Relaxed structures from a DFT study of SiBr4 adsorbed on bare Ge(100), with buckled dimers (p(2×2))

They can include metastable forms and reference structures, such as a clean host or a free molecule. Learned potentials proposed many of the starting structures, and made any amorphous part.

A slab (Br4Ge56H16Si), relaxed in r2SCAN+rVV10 with the first 32 atoms held:
77
Lattice="11.3135 0 0 0 11.3135 0 0 0 31" pbc="T T F"
H 3.683 0.842 5.007
H 9.322 0.855 5
H 4.815 1.974 5.007
H 10.459 1.992 5
H 0.855 3.665 5
H 6.498 3.683 5.007
H 1.992 4.802 5
H 7.63 4.815 5.007
H 3.665 6.511 5
H 9.34 6.498 5.007
H 4.802 7.649 5
H 10.472 7.63 5.007
H 0.842 9.34 5.007
H 6.511 9.322 5
H 1.974 10.472 5.007
H 7.649 10.459 5
Ge 2.828 0 5.938
Ge 8.485 0 5.938
Ge 0 2.828 5.938
Ge 5.657 2.828 5.938
Ge 2.828 5.657 5.938
Ge 8.485 5.657 5.938
Ge 0 8.485 5.938
Ge 5.657 8.485 5.938
Ge 1.414 1.414 7.353
Ge 7.071 1.414 7.353
Ge 4.243 4.243 7.353
Ge 9.899 4.243 7.353
Ge 1.414 7.071 7.353
Ge 7.071 7.071 7.353
Ge 4.243 9.899 7.353
Ge 9.899 9.899 7.353
Ge 11.3 0.009 8.752
Ge 8.524 2.792 8.757
Ge 2.792 2.865 8.767
Ge 0.021 5.636 8.761
Ge 5.648 5.67 8.753
Ge 2.865 8.446 8.757
Ge 8.446 8.524 8.76
Ge 5.658 11.312 8.771
Ge 4.218 1.439 10.116
Ge 7.07 4.215 10.077
Ge 9.888 7.082 10.072
Ge 1.442 9.901 10.076
Ge 9.923 1.4 10.246
Ge 4.257 7.047 10.246
Ge 1.404 4.253 10.274
Ge 7.055 9.916 10.259
Ge 8.501 5.629 11.438
Ge 0.028 8.47 11.437
Ge 5.69 2.816 11.494
Ge 2.841 11.281 11.494
Ge 8.456 0.047 11.7
Ge 0.023 2.79 11.727
Ge 2.867 5.634 11.726
Ge 5.61 8.514 11.7
Ge 9.71 4.144 13.022
Ge 7.08 6.986 12.966
Ge 1.513 7.261 13.02
Ge 9.985 9.89 12.965
Ge 1.62 1.457 13.097
Ge 7.05 1.544 13.077
Ge 4.2 4.037 13.097
Ge 4.113 9.92 13.076
Ge 6.351 4.846 13.894
Ge 10.802 6.169 13.861
Ge 0.811 10.619 13.893
Ge 9.036 7.935 14.068
Ge 5.102 0.555 14.215
Ge 8.085 3.194 14.695
Ge 2.463 8.884 14.694
Ge 3.301 2.356 14.759
Br 5.96 11.01 16.263
Si 9.131 7.843 16.43
Br 10.767 6.219 16.675
Br 7.344 7.064 17.457
Br 9.897 9.636 17.455

A slab (Br4Ge56H16Si), relaxed in r2SCAN+rVV10 with the first 32 atoms held:
77
Lattice="11.3135 0 0 0 11.3135 0 0 0 31" pbc="T T F"
H 3.683 0.842 5.007
H 9.322 0.855 5
H 4.815 1.974 5.007
H 10.459 1.992 5
H 0.855 3.665 5
H 6.498 3.683 5.007
H 1.992 4.802 5
H 7.63 4.815 5.007
H 3.665 6.511 5
H 9.34 6.498 5.007
H 4.802 7.649 5
H 10.472 7.63 5.007
H 0.842 9.34 5.007
H 6.511 9.322 5
H 1.974 10.472 5.007
H 7.649 10.459 5
Ge 2.828 0 5.938
Ge 8.485 0 5.938
Ge 0 2.828 5.938
Ge 5.657 2.828 5.938
Ge 2.828 5.657 5.938
Ge 8.485 5.657 5.938
Ge 0 8.485 5.938
Ge 5.657 8.485 5.938
Ge 1.414 1.414 7.353
Ge 7.071 1.414 7.353
Ge 4.243 4.243 7.353
Ge 9.899 4.243 7.353
Ge 1.414 7.071 7.353
Ge 7.071 7.071 7.353
Ge 4.243 9.899 7.353
Ge 9.899 9.899 7.353
Ge 11.307 0.007 8.761
Ge 8.535 2.784 8.757
Ge 2.782 2.873 8.763
Ge 0.007 5.644 8.758
Ge 5.649 5.665 8.76
Ge 2.877 8.441 8.757
Ge 8.438 8.531 8.762
Ge 5.66 11.307 8.761
Ge 4.208 1.428 10.088
Ge 7.09 4.211 10.075
Ge 9.867 7.079 10.075
Ge 1.437 9.87 10.078
Ge 9.929 1.398 10.261
Ge 1.392 4.269 10.266
Ge 4.266 7.053 10.261
Ge 7.046 9.927 10.262
Ge 11.311 8.465 11.445
Ge 2.81 -0.001 11.483
Ge 5.658 2.818 11.461
Ge 8.469 5.652 11.47
Ge 8.491 0.006 11.709
Ge 0 2.838 11.73
Ge 2.826 5.669 11.719
Ge 5.649 8.496 11.723
Ge 4.236 4.112 13.035
Ge 9.901 9.749 13
Ge 1.58 1.474 13.073
Ge 7.115 1.566 13.057
Ge 9.74 4.22 13.065
Ge 7.23 7.133 13.063
Ge 1.448 7.236 13.066
Ge 4.079 9.868 13.073
Ge 4.976 0.693 13.819
Ge 6.364 4.992 13.836
Ge 10.617 6.365 13.836
Ge 0.686 10.661 13.885
Ge 8.951 8.082 14.646
Ge 3.321 2.403 14.652
Ge 8.035 3.281 14.671
Ge 2.383 8.93 14.708
Br 10.211 0.163 16.339
Br 0.195 3.522 16.503
Si 0.016 1.622 17.582
Br 1.991 0.778 17.995
Br 10.218 1.932 19.443

A slab (Br4Ge56H16Si), relaxed in r2SCAN+rVV10 with the first 32 atoms held:
77
Lattice="11.3135 0 0 0 11.3135 0 0 0 31" pbc="T T F"
H 3.683 0.842 5.007
H 9.322 0.855 5
H 4.815 1.974 5.007
H 10.459 1.992 5
H 0.855 3.665 5
H 6.498 3.683 5.007
H 1.992 4.802 5
H 7.63 4.815 5.007
H 3.665 6.511 5
H 9.34 6.498 5.007
H 4.802 7.649 5
H 10.472 7.63 5.007
H 0.842 9.34 5.007
H 6.511 9.322 5
H 1.974 10.472 5.007
H 7.649 10.459 5
Ge 2.828 0 5.938
Ge 8.485 0 5.938
Ge 0 2.828 5.938
Ge 5.657 2.828 5.938
Ge 2.828 5.657 5.938
Ge 8.485 5.657 5.938
Ge 0 8.485 5.938
Ge 5.657 8.485 5.938
Ge 1.414 1.414 7.353
Ge 7.071 1.414 7.353
Ge 4.243 4.243 7.353
Ge 9.899 4.243 7.353
Ge 1.414 7.071 7.353
Ge 7.071 7.071 7.353
Ge 4.243 9.899 7.353
Ge 9.899 9.899 7.353
Ge 11.306 0.006 8.761
Ge 8.53 2.779 8.757
Ge 2.783 2.876 8.761
Ge 0.006 5.654 8.761
Ge 5.649 5.665 8.761
Ge 2.872 8.437 8.757
Ge 8.44 8.532 8.764
Ge 5.669 11.307 8.757
Ge 4.234 1.445 10.074
Ge 7.1 4.221 10.075
Ge 9.884 7.105 10.088
Ge 1.442 9.875 10.078
Ge 9.915 1.385 10.262
Ge 1.387 4.268 10.262
Ge 4.26 7.048 10.261
Ge 7.044 9.922 10.266
Ge 2.846 0.002 11.444
Ge 5.659 2.843 11.47
Ge 8.492 5.654 11.46
Ge 11.312 8.504 11.485
Ge 8.474 0.002 11.731
Ge 11.307 2.824 11.709
Ge 2.817 5.666 11.723
Ge 5.644 8.489 11.718
Ge 1.565 1.415 13
Ge 7.2 7.08 13.034
Ge 7.094 1.576 13.066
Ge 4.181 4.085 13.063
Ge 9.747 4.201 13.056
Ge 1.447 7.236 13.074
Ge 9.839 9.736 13.075
Ge 4.078 9.869 13.065
Ge 4.949 0.699 13.837
Ge 6.322 4.952 13.836
Ge 10.62 6.342 13.818
Ge 0.653 10.631 13.884
Ge 3.231 2.365 14.647
Ge 8.033 3.282 14.671
Ge 8.908 7.995 14.651
Ge 2.384 8.935 14.707
Br 11.156 1.114 16.344
Br 7.802 11.121 16.514
Si 9.708 11.291 17.583
Br 10.559 9.312 17.965
Br 9.409 1.063 19.461

A slab (Br4Ge56H16Si), relaxed in r2SCAN+rVV10 with the first 32 atoms held:
77
Lattice="11.3135 0 0 0 11.3135 0 0 0 31" pbc="T T F"
H 3.683 0.842 5.007
H 9.322 0.855 5
H 4.815 1.974 5.007
H 10.459 1.992 5
H 0.855 3.665 5
H 6.498 3.683 5.007
H 1.992 4.802 5
H 7.63 4.815 5.007
H 3.665 6.511 5
H 9.34 6.498 5.007
H 4.802 7.649 5
H 10.472 7.63 5.007
H 0.842 9.34 5.007
H 6.511 9.322 5
H 1.974 10.472 5.007
H 7.649 10.459 5
Ge 2.828 0 5.938
Ge 8.485 0 5.938
Ge 0 2.828 5.938
Ge 5.657 2.828 5.938
Ge 2.828 5.657 5.938
Ge 8.485 5.657 5.938
Ge 0 8.485 5.938
Ge 5.657 8.485 5.938
Ge 1.414 1.414 7.353
Ge 7.071 1.414 7.353
Ge 4.243 4.243 7.353
Ge 9.899 4.243 7.353
Ge 1.414 7.071 7.353
Ge 7.071 7.071 7.353
Ge 4.243 9.899 7.353
Ge 9.899 9.899 7.353
Ge 11.305 0.008 8.76
Ge 8.533 2.785 8.757
Ge 2.781 2.874 8.761
Ge 0.003 5.65 8.761
Ge 5.651 5.664 8.761
Ge 2.878 8.441 8.757
Ge 8.438 8.53 8.764
Ge 5.663 11.301 8.758
Ge 4.212 1.423 10.075
Ge 7.095 4.215 10.079
Ge 9.866 7.087 10.088
Ge 1.435 9.871 10.074
Ge 9.922 1.395 10.261
Ge 1.389 4.269 10.263
Ge 4.271 7.054 10.262
Ge 7.048 9.926 10.266
Ge 5.655 2.811 11.444
Ge 8.468 5.658 11.485
Ge 0.003 8.478 11.459
Ge 2.814 11.31 11.472
Ge 8.481 0.011 11.719
Ge 11.305 2.838 11.723
Ge 2.834 5.662 11.709
Ge 5.655 8.495 11.731
Ge 4.243 4.092 13
Ge 9.892 9.769 13.035
Ge 1.573 1.477 13.064
Ge 7.098 1.577 13.065
Ge 9.732 4.205 13.076
Ge 7.236 7.13 13.075
Ge 1.453 7.221 13.054
Ge 4.079 9.872 13.067
Ge 4.955 0.704 13.838
Ge 10.627 6.346 13.816
Ge 0.707 10.649 13.837
Ge 6.341 5.003 13.886
Ge 3.293 2.425 14.647
Ge 8.034 3.269 14.709
Ge 8.978 8.06 14.652
Ge 2.373 8.934 14.671
Br 4.557 5.817 16.344
Br 5.846 9.181 16.478
Si 5.668 7.291 17.576
Br 7.642 6.454 18.006
Br 4.552 7.617 19.431

A slab (Br4Ge56H16Si), relaxed in r2SCAN+rVV10 with the first 32 atoms held:
77
Lattice="11.3135 0 0 0 11.3135 0 0 0 31" pbc="T T F"
H 3.683 0.842 5.007
H 9.322 0.855 5
H 4.815 1.974 5.007
H 10.459 1.992 5
H 0.855 3.665 5
H 6.498 3.683 5.007
H 1.992 4.802 5
H 7.63 4.815 5.007
H 3.665 6.511 5
H 9.34 6.498 5.007
H 4.802 7.649 5
H 10.472 7.63 5.007
H 0.842 9.34 5.007
H 6.511 9.322 5
H 1.974 10.472 5.007
H 7.649 10.459 5
Ge 2.828 0 5.938
Ge 8.485 0 5.938
Ge 0 2.828 5.938
Ge 5.657 2.828 5.938
Ge 2.828 5.657 5.938
Ge 8.485 5.657 5.938
Ge 0 8.485 5.938
Ge 5.657 8.485 5.938
Ge 1.414 1.414 7.353
Ge 7.071 1.414 7.353
Ge 4.243 4.243 7.353
Ge 9.899 4.243 7.353
Ge 1.414 7.071 7.353
Ge 7.071 7.071 7.353
Ge 4.243 9.899 7.353
Ge 9.899 9.899 7.353
Ge 11.303 0.013 8.754
Ge 8.526 2.788 8.757
Ge 2.786 2.871 8.766
Ge 0.017 5.639 8.762
Ge 5.644 5.667 8.754
Ge 2.869 8.444 8.757
Ge 8.451 8.519 8.76
Ge 5.659 11.311 8.769
Ge 4.215 1.442 10.106
Ge 7.083 4.223 10.071
Ge 9.889 7.082 10.083
Ge 1.434 9.888 10.071
Ge 9.927 1.402 10.254
Ge 1.399 4.258 10.279
Ge 4.255 7.043 10.254
Ge 7.056 9.914 10.252
Ge 8.51 5.613 11.44
Ge 0.044 8.461 11.44
Ge 5.671 2.834 11.485
Ge 2.822 11.299 11.485
Ge 8.473 0.019 11.698
Ge 11.308 2.821 11.737
Ge 2.836 5.662 11.737
Ge 5.638 8.497 11.698
Ge 9.731 4.215 13.045
Ge 7.137 7.002 12.975
Ge 1.443 7.24 13.045
Ge 9.968 9.833 12.974
Ge 1.573 1.448 13.086
Ge 7.11 1.568 13.071
Ge 4.209 4.084 13.085
Ge 4.089 9.86 13.072
Ge 4.973 0.684 13.847
Ge 6.363 4.883 13.904
Ge 0.773 10.608 13.905
Ge 10.858 6.113 14.134
Ge 9.077 7.894 14.177
Ge 3.278 2.379 14.699
Ge 8.104 3.227 14.711
Ge 2.43 8.867 14.712
Br 6.846 10.131 16.234
Si 8.427 8.55 16.345
Br 0.083 5.578 16.356
Br 10.149 9.406 17.442
Br 7.575 6.832 17.451

A slab (Br4Ge56H16Si), relaxed in r2SCAN+rVV10 with the first 32 atoms held:
77
Lattice="11.3135 0 0 0 11.3135 0 0 0 31" pbc="T T F"
H 3.683 0.842 5.007
H 9.322 0.855 5
H 4.815 1.974 5.007
H 10.459 1.992 5
H 0.855 3.665 5
H 6.498 3.683 5.007
H 1.992 4.802 5
H 7.63 4.815 5.007
H 3.665 6.511 5
H 9.34 6.498 5.007
H 4.802 7.649 5
H 10.472 7.63 5.007
H 0.842 9.34 5.007
H 6.511 9.322 5
H 1.974 10.472 5.007
H 7.649 10.459 5
Ge 2.828 0 5.938
Ge 8.485 0 5.938
Ge 0 2.828 5.938
Ge 5.657 2.828 5.938
Ge 2.828 5.657 5.938
Ge 8.485 5.657 5.938
Ge 0 8.485 5.938
Ge 5.657 8.485 5.938
Ge 1.414 1.414 7.353
Ge 7.071 1.414 7.353
Ge 4.243 4.243 7.353
Ge 9.899 4.243 7.353
Ge 1.414 7.071 7.353
Ge 7.071 7.071 7.353
Ge 4.243 9.899 7.353
Ge 9.899 9.899 7.353
Ge 11.306 0.007 8.762
Ge 8.533 2.781 8.762
Ge 2.78 2.873 8.756
Ge 0.005 5.649 8.761
Ge 5.65 5.663 8.76
Ge 2.873 8.441 8.76
Ge 8.441 8.534 8.757
Ge 5.664 11.308 8.76
Ge 4.212 1.436 10.078
Ge 7.093 4.215 10.082
Ge 9.873 7.097 10.079
Ge 1.435 9.873 10.084
Ge 9.924 1.391 10.269
Ge 1.384 4.256 10.258
Ge 4.266 7.049 10.258
Ge 7.059 9.931 10.258
Ge 2.818 0.006 11.471
Ge 5.646 2.828 11.466
Ge 8.48 5.663 11.465
Ge 11.303 8.489 11.471
Ge 8.492 0.003 11.734
Ge 11.312 2.825 11.734
Ge 2.818 5.652 11.7
Ge 5.664 8.498 11.7
Ge 4.19 4.095 13.046
Ge 7.223 7.13 13.047
Ge 1.45 7.214 13.04
Ge 4.106 9.873 13.037
Ge 1.57 1.441 13.076
Ge 7.101 1.576 13.06
Ge 9.744 4.222 13.057
Ge 9.878 9.747 13.075
Ge 4.969 0.696 13.839
Ge 6.318 5.002 13.792
Ge 10.627 6.354 13.839
Ge 0.705 10.614 13.902
Ge 7.992 3.33 14.635
Ge 2.434 8.888 14.64
Ge 3.278 2.388 14.675
Ge 8.932 8.04 14.675
Br 8.441 0.289 16.68
Br 11.024 2.852 16.689
Br 0.554 10.733 17.032
Si 10.345 0.95 17.539
Br 10.172 1.117 19.715

A slab (Br4Ge56H16Si), relaxed in r2SCAN+rVV10 with the first 32 atoms held:
77
Lattice="11.3135 0 0 0 11.3135 0 0 0 31" pbc="T T F"
H 3.683 0.842 5.007
H 9.322 0.855 5
H 4.815 1.974 5.007
H 10.459 1.992 5
H 0.855 3.665 5
H 6.498 3.683 5.007
H 1.992 4.802 5
H 7.63 4.815 5.007
H 3.665 6.511 5
H 9.34 6.498 5.007
H 4.802 7.649 5
H 10.472 7.63 5.007
H 0.842 9.34 5.007
H 6.511 9.322 5
H 1.974 10.472 5.007
H 7.649 10.459 5
Ge 2.828 0 5.938
Ge 8.485 0 5.938
Ge 0 2.828 5.938
Ge 5.657 2.828 5.938
Ge 2.828 5.657 5.938
Ge 8.485 5.657 5.938
Ge 0 8.485 5.938
Ge 5.657 8.485 5.938
Ge 1.414 1.414 7.353
Ge 7.071 1.414 7.353
Ge 4.243 4.243 7.353
Ge 9.899 4.243 7.353
Ge 1.414 7.071 7.353
Ge 7.071 7.071 7.353
Ge 4.243 9.899 7.353
Ge 9.899 9.899 7.353
Ge 11.305 0.008 8.762
Ge 8.53 2.784 8.758
Ge 2.783 2.874 8.761
Ge 0.009 5.649 8.759
Ge 5.649 5.665 8.762
Ge 2.874 8.44 8.759
Ge 8.439 8.531 8.761
Ge 5.665 11.304 8.759
Ge 4.219 1.434 10.078
Ge 7.095 4.219 10.079
Ge 9.88 7.094 10.078
Ge 1.438 9.875 10.08
Ge 9.919 1.395 10.262
Ge 1.39 4.265 10.264
Ge 4.263 7.05 10.264
Ge 7.048 9.923 10.264
Ge 2.826 0 11.468
Ge 5.649 2.829 11.46
Ge 8.484 5.664 11.46
Ge 0 8.487 11.468
Ge 8.479 0.008 11.722
Ge 11.306 2.834 11.721
Ge 2.826 5.659 11.721
Ge 5.654 8.488 11.721
Ge 4.216 4.084 13.037
Ge 7.229 7.097 13.037
Ge 1.562 1.45 13.056
Ge 7.096 1.578 13.06
Ge 9.736 4.217 13.06
Ge 1.44 7.222 13.063
Ge 9.864 9.751 13.056
Ge 4.091 9.873 13.063
Ge 4.958 0.705 13.841
Ge 10.609 6.355 13.841
Ge 0.688 10.625 13.845
Ge 6.325 4.989 13.9
Ge 3.266 2.4 14.661
Ge 8.055 3.259 14.694
Ge 8.914 8.047 14.661
Ge 2.382 8.932 14.666
Br 5.053 6.26 16.374
Br 5.694 3.068 17.859
Br 8.246 5.619 17.86
Si 6.106 5.208 18.026
Br 5.327 5.985 19.919
